Relaxed point defects in HfOs2Ta2W12Nb2 (Cmmm)

Each is one defect in a periodic cell, named by the atoms that it adds and removes. Nearby atoms may have rearranged, and its site needn't be the most stable one. Unless it was free, the lattice is the bulk crystal's, which may come from another functional.

One Nb vacancy (Hf8Nb15Os16Ta16W96), relaxed in r2SCAN:
151
Lattice="0 0 9.0255 0 9.0256 0 -30.4241 2.2564 0" pbc="T T T"
Hf -30.405 2.257 0
Ta -27.148 2.254 0
W -23.965 2.283 0
W -20.807 2.292 0
Nb -17.626 2.259 0
W -14.449 2.255 0
W -11.226 2.258 0
Nb -8.058 2.256 0
W -4.889 2.26 0
Os -1.655 2.258 0
Os -28.731 4.51 0
W -25.484 4.51 0
W -19.26 4.513 0
W -16.026 4.513 0
Nb -12.835 4.513 0
W -9.658 4.513 0
W -6.428 4.514 0
Ta -3.242 4.516 0
W -23.966 6.74 0
W -20.807 6.736 0
Hf -30.405 6.768 0
Ta -27.148 6.765 0
Nb -17.626 6.766 0
W -14.448 6.772 0
W -11.226 6.77 0
Nb -8.058 6.771 0
W -4.889 6.771 0
Os -1.652 6.772 0
Os -28.744 9.022 0
W -25.513 9.022 0
Nb -22.367 9.025 0
W -19.224 9.026 0
W -16.006 9.025 0
Nb -12.834 9.026 0
W -9.657 9.026 0
W -6.429 9.027 0
Ta -3.24 9.029 0
W -22.37 2.276 2.237
W -19.22 2.265 2.249
W -23.967 4.512 2.226
W -20.812 4.513 2.227
W -22.369 6.749 2.237
W -19.22 6.76 2.249
Os -28.748 2.254 2.256
W -25.524 2.259 2.251
W -16.011 2.256 2.256
W -12.832 2.257 2.256
W -9.649 2.257 2.256
W -6.426 2.257 2.257
Ta -3.239 2.259 2.257
Hf -30.405 4.512 2.256
Ta -27.148 4.509 2.256
W -17.624 4.512 2.254
W -14.444 4.513 2.258
W -11.232 4.514 2.256
W -8.059 4.514 2.258
W -4.879 4.516 2.256
Os -1.652 4.515 2.256
Os -28.748 6.766 2.256
W -25.523 6.761 2.251
W -16.011 6.769 2.256
W -12.832 6.77 2.256
W -9.649 6.77 2.256
W -6.426 6.77 2.256
Ta -3.24 6.772 2.256
Hf -30.408 9.025 2.256
Ta -27.158 9.022 2.254
W -23.99 9.025 2.257
W -20.786 9.026 2.256
W -17.621 9.025 2.255
W -14.442 9.026 2.257
W -11.23 9.026 2.257
W -8.057 9.027 2.257
W -4.878 9.029 2.256
Os -1.652 9.028 2.256
Hf -30.409 2.256 4.513
Ta -27.156 2.255 4.513
W -23.987 2.255 4.513
W -20.779 2.257 4.513
Nb -17.619 2.256 4.513
W -14.445 2.257 4.513
W -11.225 2.257 4.513
Nb -8.058 2.257 4.513
W -4.889 2.259 4.513
Os -1.651 2.259 4.513
Os -28.744 4.51 4.513
W -25.512 4.51 4.513
Nb -22.366 4.512 4.513
W -19.223 4.513 4.513
W -16.007 4.512 4.513
Nb -12.835 4.513 4.513
W -9.657 4.513 4.513
W -6.429 4.514 4.513
Ta -3.241 4.515 4.513
Hf -30.408 6.769 4.513
Ta -27.156 6.763 4.513
W -23.986 6.769 4.513
W -20.779 6.77 4.513
Nb -17.618 6.768 4.513
W -14.444 6.77 4.513
W -11.224 6.77 4.513
Nb -8.056 6.771 4.513
W -4.888 6.772 4.513
Os -1.653 6.771 4.513
Os -28.75 9.022 4.513
W -25.524 9.023 4.513
Nb -22.369 9.025 4.513
W -19.217 9.025 4.513
W -16.008 9.025 4.513
Nb -12.834 9.026 4.513
W -9.657 9.026 4.513
W -6.429 9.026 4.513
Ta -3.242 9.028 4.513
Os -28.748 2.254 6.769
W -25.524 2.259 6.775
W -22.37 2.276 6.788
W -19.22 2.265 6.777
W -16.011 2.256 6.769
W -12.832 2.257 6.77
W -9.649 2.257 6.769
W -6.426 2.257 6.769
Ta -3.239 2.259 6.769
Hf -30.405 4.512 6.77
Ta -27.148 4.509 6.77
W -23.967 4.512 6.799
W -20.812 4.513 6.799
W -17.624 4.512 6.771
W -14.444 4.513 6.768
W -11.232 4.514 6.77
W -8.059 4.514 6.768
W -4.879 4.516 6.769
Os -1.652 4.515 6.769
W -22.369 6.749 6.788
Os -28.748 6.766 6.769
W -25.523 6.761 6.775
W -19.22 6.76 6.776
W -16.011 6.769 6.769
W -12.832 6.77 6.769
W -9.649 6.77 6.769
W -6.426 6.77 6.769
Ta -3.24 6.772 6.769
Hf -30.408 9.025 6.769
Ta -27.158 9.022 6.771
W -23.99 9.025 6.768
W -20.786 9.026 6.769
W -17.621 9.025 6.77
W -14.442 9.026 6.768
W -11.23 9.026 6.769
W -8.057 9.027 6.769
W -4.878 9.029 6.769
Os -1.652 9.028 6.77
